FrCs2K3Br6 (C2/m)

FrCs2K3Br6 was derived from FrKBr2 (R-3m; itself a constructed crystal) by replacing 66.7% of the Fr by Cs in an ordered pattern.

r2SCAN: meta-GGA DFT, gave the structure
HSE06: hybrid DFT, at the r2SCAN geometry
PBEsol: plane-wave DFT, relaxed for itself

Computing times, on virtual CPUs of a shared AMD EPYC server
Method | k-points | One run
r2SCAN | 4×4×3 | 2 min on 1 CPU
PBEsol | 4×4×3 | 77 s on 1 CPU
r2SCAN+rVV10 | 4×4×3 | 39 s on 2 CPUs
HSE06 | 2×2×2 | 49 s on 2 CPUs
DD-RSH-CAM+SOC | 2×2×2 | 7.5 min on 4 CPUs
One run is the wall time to compute the 12-atom cell from scratch, at fixed geometry with those k-points, plus any analysis of its bands, orbitals and charges, which differs between methods. One run of DD-RSH-CAM+SOC leaves out the run for its permittivity.

The formation energy's elemental references include the Br2 molecule.

data_FrCs2K3Br6
_symmetry_space_group_name_H-M 'C2/m'
_symmetry_Int_Tables_number 12
_cell_length_a 8.494
_cell_length_b 14.71
_cell_length_c 8.653
_cell_angle_alpha 90
_cell_angle_beta 109.1
_cell_angle_gamma 90
loop_
_atom_site_label
_atom_site_fract_x
_atom_site_fract_y
_atom_site_fract_z
K1 0 0.3338 0.5
K2 0 0 0.5
Br1 0.2617 0.3314 0.2791
Br2 0.2562 0 0.2799
Cs1 0 0.1667 0
Fr1 0 0.5 0

Fr has 6 Br at 3.66 to 3.67 Å; Cs has 6 Br at 3.62 to 3.63 Å; K has 6 Br at 3.33 to 3.37 Å.

Property | r2SCAN | HSE06 | PBEsol
Band gap (eV) | 4.77 | 5.32 | 4.15
Formation energy (eV/atom) | −2.071 | n/a | −1.853
Volume per atom (Å³) | 42.57 | n/a | 40.94
Mean static permittivity | 5.2 | n/a | 5.7
Bulk modulus (GPa) | n/a | n/a | 14
Harmonic-mean electron mass (m_e) | 0.381 | n/a | 0.357

In r2SCAN the gap is direct in this ordered cell; the valence edge is mainly Br p. The hybrid DD-RSH-CAM+SOC in a DFT program disagrees on the band gap, giving 7.23 eV.

At 0 K, r2SCAN finds no imaginary vibration at the zone centre.